Relaxed surfaces of CSiNAl (P3m1)

Miller indices refer to the conventional cell with roughly a = 3.1 Å, c = 25.0 Å. A slab's termination, or an adsorbate's site, needn't be the most stable one. Unless it was free, the lattice is the bulk crystal's, which may come from another functional.

A (10-10) slab (20 Al, 20 C, 20 N and 20 Si atoms), relaxed in r2SCAN+rVV10 with the first 40 atoms held:
80
Lattice="3.0836 0 0 0 25.1523 0 0 0 22.8216" pbc="T T F"
C 0 0.056 9.63
Si 0 3.14 9.63
C 0 5.086 9.63
Si 0 8.171 9.63
C 0 10.118 9.63
Al 0 13.132 9.63
N 0 14.988 9.63
Al 0 18.168 9.63
N 0 20.023 9.63
Al 0 23.208 9.63
Si 1.542 0.624 10.521
C 1.542 2.571 10.521
Si 1.542 5.656 10.521
C 1.542 7.601 10.521
Si 1.542 10.68 10.521
N 1.542 12.487 10.521
Al 1.542 15.651 10.521
N 1.542 17.506 10.521
Al 1.542 20.685 10.521
N 1.542 22.54 10.521
C 1.542 0.056 12.301
Si 1.542 3.14 12.301
C 1.542 5.086 12.301
Si 1.542 8.171 12.301
C 1.542 10.118 12.301
Al 1.542 13.132 12.301
N 1.542 14.988 12.301
Al 1.542 18.168 12.301
N 1.542 20.023 12.301
Al 1.542 23.208 12.301
Si 0 0.624 13.191
C 0 2.571 13.191
Si 0 5.656 13.191
C 0 7.601 13.191
Si 0 10.68 13.191
N 0 12.487 13.191
Al 0 15.651 13.191
N 0 17.506 13.191
Al 0 20.685 13.191
N 0 22.54 13.191
C 1.542 0.005 7.037
C 1.542 5.026 7.033
C 1.542 10.063 7.019
N 1.542 14.916 7.001
N 1.542 19.982 7
Al 1.542 13.178 7.121
Si 1.542 3.286 7.204
Si 1.542 8.317 7.19
Al 1.542 18.249 7.175
Al 1.542 23.293 7.173
Al 0 15.569 7.747
Si 0 0.594 7.782
C 0 2.512 7.802
Si 0 5.617 7.782
C 0 7.542 7.798
Si 0 10.631 7.789
N 0 12.43 7.82
N 0 17.45 7.803
Al 0 20.622 7.756
N 0 22.501 7.803
Si 0 3.106 15.04
C 0 5.02 15.016
Si 0 8.138 15.036
C 0 10.051 14.994
N 0 14.948 15.02
N 0 19.978 15.01
C 0 25.145 15.017
Al 0 13.081 15.055
Al 0 18.111 15.066
Al 0 23.146 15.077
Si 1.542 0.783 15.582
Si 1.542 5.798 15.615
Al 1.542 20.77 15.642
Si 1.542 10.75 15.691
Al 1.542 15.748 15.652
C 1.542 2.514 15.788
C 1.542 7.535 15.774
N 1.542 12.427 15.784
N 1.542 17.476 15.825
N 1.542 22.496 15.822

A (11-20) slab (35 Al, 35 C, 35 N and 35 Si atoms), relaxed in r2SCAN+rVV10:
140
Lattice="5.341 0 0 0 25.1523 0 0 0 23.1708" pbc="T T F"
C 4.452 0.014 6.982
C 0.878 2.514 6.994
C 4.463 5.021 6.991
C 0.869 7.539 6.999
C 4.462 10.057 6.996
N 0.882 12.417 6.99
N 4.451 14.916 6.962
N 0.883 17.452 6.965
N 4.45 19.98 6.963
N 0.885 22.503 6.973
Si 0.764 10.734 7.116
Al 4.58 13.162 7.073
Al 0.719 15.709 7.123
Al 4.613 18.237 7.127
Al 0.722 20.76 7.134
Al 4.62 23.295 7.141
Si 0.696 0.763 7.226
Si 4.627 3.265 7.193
Si 0.709 5.78 7.191
Si 4.613 8.29 7.169
Al 1.795 13.114 8.443
Al 3.545 15.618 8.43
Al 1.796 18.138 8.435
Al 3.542 20.66 8.437
Al 1.799 23.18 8.444
C 1.789 0.031 8.498
Si 3.553 0.628 8.462
C 3.545 2.556 8.497
Si 1.782 3.15 8.465
C 1.796 5.073 8.495
Si 3.562 5.663 8.461
C 3.545 7.585 8.493
Si 1.78 8.175 8.465
C 1.804 10.093 8.503
Si 3.569 10.671 8.465
N 3.564 12.469 8.485
N 1.775 14.97 8.479
N 3.565 17.483 8.476
N 1.775 20.003 8.479
N 3.568 22.526 8.481
C 4.443 0.048 10.043
C 0.899 2.574 10.045
C 4.443 5.092 10.045
C 0.898 7.607 10.047
C 4.45 10.123 10.047
Si 0.892 10.689 10.045
N 0.905 12.49 10.037
Al 4.459 13.134 10.039
N 4.438 14.993 10.033
Al 0.885 15.645 10.046
N 0.903 17.507 10.033
Al 4.455 18.154 10.045
N 4.436 20.019 10.032
Al 0.884 20.667 10.049
N 0.906 22.532 10.037
Si 0.881 0.63 10.062
Si 4.459 3.157 10.059
Si 0.883 5.676 10.057
Si 4.458 8.189 10.054
Al 4.461 23.187 10.052
C 1.783 0.043 11.585
Si 3.556 0.624 11.585
C 3.556 2.566 11.585
Si 1.779 3.149 11.585
C 1.784 5.085 11.585
Si 3.563 5.668 11.585
C 3.557 7.601 11.585
Si 1.779 8.186 11.585
C 1.787 10.122 11.585
Si 3.568 10.688 11.585
N 3.57 12.492 11.585
Al 1.786 13.13 11.585
N 1.776 14.988 11.585
Al 3.56 15.642 11.585
N 3.565 17.503 11.585
Al 1.781 18.153 11.585
N 1.776 20.014 11.585
Al 3.558 20.664 11.585
N 3.567 22.528 11.585
Al 1.785 23.187 11.585
C 4.443 0.048 13.128
Si 0.881 0.63 13.109
C 0.899 2.574 13.126
Si 4.459 3.157 13.112
C 4.443 5.092 13.126
Si 0.883 5.676 13.114
C 0.898 7.607 13.124
Si 4.458 8.189 13.117
C 4.45 10.123 13.124
Si 0.892 10.689 13.126
N 0.905 12.49 13.134
Al 4.459 13.134 13.132
N 4.438 14.993 13.138
Al 0.885 15.645 13.125
N 0.903 17.507 13.137
Al 4.455 18.154 13.125
N 4.436 20.019 13.139
Al 0.884 20.667 13.122
N 0.906 22.532 13.134
Al 4.461 23.187 13.119
C 1.789 0.031 14.673
Si 3.553 0.628 14.709
C 3.545 2.556 14.674
Si 1.782 3.15 14.705
C 1.796 5.073 14.676
Si 3.562 5.663 14.709
C 3.545 7.585 14.678
Si 1.78 8.175 14.705
C 1.804 10.093 14.668
Si 3.569 10.671 14.706
N 3.564 12.469 14.686
Al 1.795 13.114 14.728
N 1.775 14.97 14.691
Al 3.545 15.618 14.741
N 3.565 17.483 14.695
Al 1.796 18.138 14.736
N 1.775 20.003 14.692
Al 3.542 20.66 14.734
N 3.568 22.526 14.69
Al 1.799 23.18 14.727
Si 0.696 0.763 15.945
Si 4.627 3.265 15.978
Si 0.709 5.78 15.979
Si 4.613 8.29 16.002
Al 0.719 15.709 16.048
Al 4.613 18.237 16.044
Al 0.722 20.76 16.037
Al 4.62 23.295 16.029
Si 0.764 10.734 16.055
Al 4.58 13.162 16.098
C 4.452 0.014 16.188
C 0.878 2.514 16.176
C 4.463 5.021 16.179
C 0.869 7.539 16.172
C 4.462 10.057 16.175
N 0.882 12.417 16.181
N 4.451 14.916 16.209
N 0.883 17.452 16.206
N 4.45 19.98 16.208
N 0.885 22.503 16.198

A (11-20) slab (55 Al, 55 C, 55 N and 55 Si atoms), relaxed in r2SCAN+rVV10 with the first 100 atoms held:
220
Lattice="5.341 0 0 0 25.1523 0 0 0 29.3381" pbc="T T F"
C 1.78 0.056 11.585
Si 3.561 0.624 11.585
C 3.561 2.571 11.585
Si 1.78 3.14 11.585
C 1.78 5.086 11.585
Si 3.561 5.656 11.585
C 3.561 7.601 11.585
Si 1.78 8.171 11.585
C 1.78 10.118 11.585
Si 3.561 10.68 11.585
N 3.561 12.487 11.585
Al 1.78 13.132 11.585
N 1.78 14.988 11.585
Al 3.561 15.651 11.585
N 3.561 17.506 11.585
Al 1.78 18.168 11.585
N 1.78 20.023 11.585
Al 3.561 20.685 11.585
N 3.561 22.54 11.585
Al 1.78 23.208 11.585
C 4.451 0.056 13.127
Si 0.89 0.624 13.127
C 0.89 2.571 13.127
Si 4.451 3.14 13.127
C 4.451 5.086 13.127
Si 0.89 5.656 13.127
C 0.89 7.601 13.127
Si 4.451 8.171 13.127
C 4.451 10.118 13.127
Si 0.89 10.68 13.127
N 0.89 12.487 13.127
Al 4.451 13.132 13.127
N 4.451 14.988 13.127
Al 0.89 15.651 13.127
N 0.89 17.506 13.127
Al 4.451 18.168 13.127
N 4.451 20.023 13.127
Al 0.89 20.685 13.127
N 0.89 22.54 13.127
Al 4.451 23.208 13.127
C 1.78 0.056 14.669
Si 3.561 0.624 14.669
C 3.561 2.571 14.669
Si 1.78 3.14 14.669
C 1.78 5.086 14.669
Si 3.561 5.656 14.669
C 3.561 7.601 14.669
Si 1.78 8.171 14.669
C 1.78 10.118 14.669
Si 3.561 10.68 14.669
N 3.561 12.487 14.669
Al 1.78 13.132 14.669
N 1.78 14.988 14.669
Al 3.561 15.651 14.669
N 3.561 17.506 14.669
Al 1.78 18.168 14.669
N 1.78 20.023 14.669
Al 3.561 20.685 14.669
N 3.561 22.54 14.669
Al 1.78 23.208 14.669
C 4.451 0.056 16.211
Si 0.89 0.624 16.211
C 0.89 2.571 16.211
Si 4.451 3.14 16.211
C 4.451 5.086 16.211
Si 0.89 5.656 16.211
C 0.89 7.601 16.211
Si 4.451 8.171 16.211
C 4.451 10.118 16.211
Si 0.89 10.68 16.211
N 0.89 12.487 16.211
Al 4.451 13.132 16.211
N 4.451 14.988 16.211
Al 0.89 15.651 16.211
N 0.89 17.506 16.211
Al 4.451 18.168 16.211
N 4.451 20.023 16.211
Al 0.89 20.685 16.211
N 0.89 22.54 16.211
Al 4.451 23.208 16.211
C 1.78 0.056 17.753
Si 3.561 0.624 17.753
C 3.561 2.571 17.753
Si 1.78 3.14 17.753
C 1.78 5.086 17.753
Si 3.561 5.656 17.753
C 3.561 7.601 17.753
Si 1.78 8.171 17.753
C 1.78 10.118 17.753
Si 3.561 10.68 17.753
N 3.561 12.487 17.753
Al 1.78 13.132 17.753
N 1.78 14.988 17.753
Al 3.561 15.651 17.753
N 3.561 17.506 17.753
Al 1.78 18.168 17.753
N 1.78 20.023 17.753
Al 3.561 20.685 17.753
N 3.561 22.54 17.753
Al 1.78 23.208 17.753
C 4.456 0.016 6.977
C 0.88 2.518 6.993
C 4.464 5.023 6.992
C 0.869 7.54 7.001
C 4.459 10.057 6.999
N 0.879 12.416 6.993
N 4.45 14.915 6.966
N 0.882 17.452 6.969
N 4.451 19.981 6.966
N 0.885 22.504 6.972
Si 0.762 10.733 7.116
Al 4.577 13.161 7.075
Al 0.718 15.709 7.125
Al 4.612 18.239 7.129
Al 0.722 20.762 7.135
Al 4.621 23.299 7.14
Si 0.698 0.766 7.221
Si 4.628 3.266 7.192
Si 0.71 5.78 7.191
Si 4.612 8.289 7.171
Al 1.791 13.113 8.445
Al 3.544 15.62 8.432
Al 1.795 18.141 8.437
Al 3.542 20.665 8.438
Al 1.798 23.185 8.443
C 1.79 0.034 8.493
Si 3.557 0.629 8.46
C 3.546 2.557 8.495
Si 1.783 3.15 8.465
C 1.796 5.073 8.495
Si 3.562 5.662 8.462
C 3.544 7.585 8.494
Si 1.779 8.174 8.468
C 1.801 10.093 8.506
Si 3.566 10.67 8.467
N 3.56 12.468 8.487
N 1.774 14.97 8.482
N 3.564 17.484 8.479
N 1.775 20.006 8.481
N 3.567 22.53 8.48
C 4.442 0.054 10.041
C 0.899 2.574 10.044
C 4.443 5.09 10.046
C 0.897 7.604 10.049
Si 0.888 10.687 10.047
N 0.9 12.489 10.039
Al 4.454 13.134 10.04
N 4.439 14.994 10.037
Al 0.885 15.648 10.047
N 0.901 17.511 10.037
Al 4.454 18.161 10.047
N 4.438 20.027 10.035
Al 0.885 20.676 10.05
N 0.904 22.54 10.038
Si 0.882 0.631 10.059
Si 4.459 3.155 10.059
Si 0.883 5.671 10.058
Si 4.457 8.184 10.055
C 4.447 10.12 10.05
Al 4.459 23.195 10.052
C 4.442 0.054 19.297
Si 0.882 0.631 19.279
C 0.899 2.574 19.294
Si 4.459 3.155 19.279
C 4.443 5.09 19.292
Si 0.883 5.671 19.28
C 0.897 7.604 19.289
Si 4.457 8.184 19.283
C 4.447 10.12 19.288
Si 0.888 10.687 19.291
N 0.9 12.489 19.299
Al 4.454 13.134 19.298
N 4.439 14.994 19.301
Al 0.885 15.648 19.291
N 0.901 17.511 19.301
Al 4.454 18.161 19.291
N 4.438 20.027 19.303
Al 0.885 20.676 19.288
N 0.904 22.54 19.3
Al 4.459 23.195 19.287
C 1.79 0.034 20.845
C 3.546 2.557 20.843
C 1.796 5.073 20.843
C 3.544 7.585 20.844
C 1.801 10.093 20.832
Si 3.557 0.629 20.879
Si 1.783 3.15 20.873
Si 3.562 5.662 20.876
Si 1.779 8.174 20.87
Si 3.566 10.67 20.871
N 3.56 12.468 20.851
Al 1.791 13.113 20.893
N 1.774 14.97 20.856
Al 3.544 15.62 20.906
N 3.564 17.484 20.859
Al 1.795 18.141 20.901
N 1.775 20.006 20.858
Al 3.542 20.665 20.9
N 3.567 22.53 20.858
Al 1.798 23.185 20.895
Si 0.698 0.766 22.118
Si 4.628 3.266 22.146
Si 0.71 5.78 22.147
Si 4.612 8.289 22.167
Si 0.762 10.733 22.222
Al 0.718 15.709 22.213
Al 4.612 18.239 22.209
Al 0.722 20.762 22.203
Al 4.621 23.299 22.198
C 0.88 2.518 22.345
C 4.464 5.023 22.346
C 0.869 7.54 22.337
C 4.459 10.057 22.339
N 0.879 12.416 22.345
Al 4.577 13.161 22.264
C 4.456 0.016 22.362
N 4.45 14.915 22.372
N 0.882 17.452 22.369
N 4.451 19.981 22.372
N 0.885 22.504 22.366
